Relaxed crystal structures

Ni6GeSi (Fm-3m), relaxed in r2SCAN:
{"group": "Fm-3m", "cell": {"a": 6.998}, "sites": [["Ni", "24d", 0, 0.25, 0.25], ["Ge", "4a", 0, 0, 0], ["Si", "4b", 0.5, 0.5, 0.5]]}

Ni6GeSiB (P-6), relaxed in r2SCAN:
{"group": "P-6", "cell": {"a": 6.096, "c": 2.887}, "sites": [["Ni", "3j", 0.2414, 0.0008, 0], ["Ni", "3k", 0.6196, 0.0128, 0.5], ["Ge", "1c", "1/3", "2/3", 0], ["Si", "1e", "2/3", "1/3", 0], ["B", "1b", 0, 0, 0.5]]}

Ni4Be2GeSi (P4/mmm), relaxed in r2SCAN:
{"group": "P4/mmm", "cell": {"a": 3.782, "c": 5.677}, "sites": [["Ni", "4i", 0, 0.5, 0.2616], ["Ge", "1a", 0, 0, 0], ["Si", "1d", 0.5, 0.5, 0.5], ["Be", "1b", 0, 0, 0.5], ["Be", "1c", 0.5, 0.5, 0]]}

Ni5Be3GeSi (R3m), relaxed in r2SCAN:
{"group": "R3m", "cell": {"a": 3.815, "c": 23.54}, "sites": [["Ge", "3a", 0, 0, 0], ["Be", "3a", 0, 0, 0.2014], ["Be", "3a", 0, 0, 0.4023], ["Be", "3a", 0, 0, 0.5966], ["Si", "3a", 0, 0, 0.8011], ["Ni", "3a", 0, 0, 0.1027], ["Ni", "3a", 0, 0, 0.2961], ["Ni", "3a", 0, 0, 0.5013], ["Ni", "3a", 0, 0, 0.7029], ["Ni", "3a", 0, 0, 0.8985]]}

Co4Be2GeSi (P4/mmm), relaxed in r2SCAN:
{"group": "P4/mmm", "cell": {"a": 3.79, "c": 5.435}, "sites": [["Co", "4i", 0, 0.5, 0.256], ["Ge", "1a", 0, 0, 0], ["Si", "1d", 0.5, 0.5, 0.5], ["Be", "1b", 0, 0, 0.5], ["Be", "1c", 0.5, 0.5, 0]]}

Co5Be3GeSi (R3m), relaxed in r2SCAN:
{"group": "R3m", "cell": {"a": 3.765, "c": 23.16}, "sites": [["Ge", "3a", 0, 0, 0], ["Be", "3a", 0, 0, 0.2029], ["Be", "3a", 0, 0, 0.4027], ["Be", "3a", 0, 0, 0.5958], ["Si", "3a", 0, 0, 0.8018], ["Co", "3a", 0, 0, 0.1021], ["Co", "3a", 0, 0, 0.2991], ["Co", "3a", 0, 0, 0.5006], ["Co", "3a", 0, 0, 0.7027], ["Co", "3a", 0, 0, 0.8992]]}

Ni5BeGeSi (Amm2), relaxed in r2SCAN:
{"group": "Amm2", "cell": {"a": 3.565, "b": 6.526, "c": 7.191}, "sites": [["Ni", "2a", 0, 0, 0], ["Be", "2a", 0, 0, 0.5045], ["Ni", "4d", 0, 0.2612, 0.2483], ["Ni", "4e", 0.5, 0.2937, -0.0004], ["Ge", "2b", 0.5, 0, 0.2225], ["Si", "2b", 0.5, 0, 0.7777]]}

Co4NiBe3GeSi (R3m), relaxed in r2SCAN:
{"group": "R3m", "cell": {"a": 3.782, "c": 23.324}, "sites": [["Ge", "3a", 0, 0, 0], ["Be", "3a", 0, 0, 0.2001], ["Be", "3a", 0, 0, 0.4032], ["Be", "3a", 0, 0, 0.5939], ["Si", "3a", 0, 0, 0.8008], ["Co", "3a", 0, 0, 0.1014], ["Ni", "3a", 0, 0, 0.2962], ["Co", "3a", 0, 0, 0.4998], ["Co", "3a", 0, 0, 0.7016], ["Co", "3a", 0, 0, 0.8986]]}

Co5Be3GeSi (P4/nmm), relaxed in r2SCAN:
{"group": "P4/nmm", "origin": 2, "cell": {"a": 3.768, "c": 13.341}, "sites": [["Co", "2a", 0.75, 0.25, 0], ["Co", "4f", 0.75, 0.25, 0.2074], ["Co", "4f", 0.75, 0.25, 0.4049], ["Ge", "2c", 0.25, 0.25, 0.104], ["Be", "2c", 0.25, 0.25, 0.3127], ["Be", "2c", 0.25, 0.25, 0.4974], ["Si", "2c", 0.25, 0.25, 0.6911], ["Be", "2c", 0.25, 0.25, 0.8945]]}

Co5Be3GeSi (R3m), relaxed in r2SCAN:
{"group": "R3m", "cell": {"a": 3.766, "c": 46.337}, "sites": [["Ge", "3a", 0, 0, 0], ["Be", "3a", 0, 0, 0.1038], ["Be", "3a", 0, 0, 0.2006], ["Be", "3a", 0, 0, 0.2978], ["Ge", "3a", 0, 0, 0.4022], ["Be", "3a", 0, 0, 0.5035], ["Be", "3a", 0, 0, 0.6011], ["Be", "3a", 0, 0, 0.7007], ["Si", "3a", 0, 0, 0.8031], ["Si", "3a", 0, 0, 0.9008], ["Co", "3a", 0, 0, 0.0515], ["Co", "3a", 0, 0, 0.1525], ["Co", "3a", 0, 0, 0.2504], ["Co", "3a", 0, 0, 0.3512], ["Co", "3a", 0, 0, 0.4531], ["Co", "3a", 0, 0, 0.5511], ["Co", "3a", 0, 0, 0.6494], ["Co", "3a", 0, 0, 0.7533], ["Co", "3a", 0, 0, 0.8518], ["Co", "3a", 0, 0, 0.9496]]}
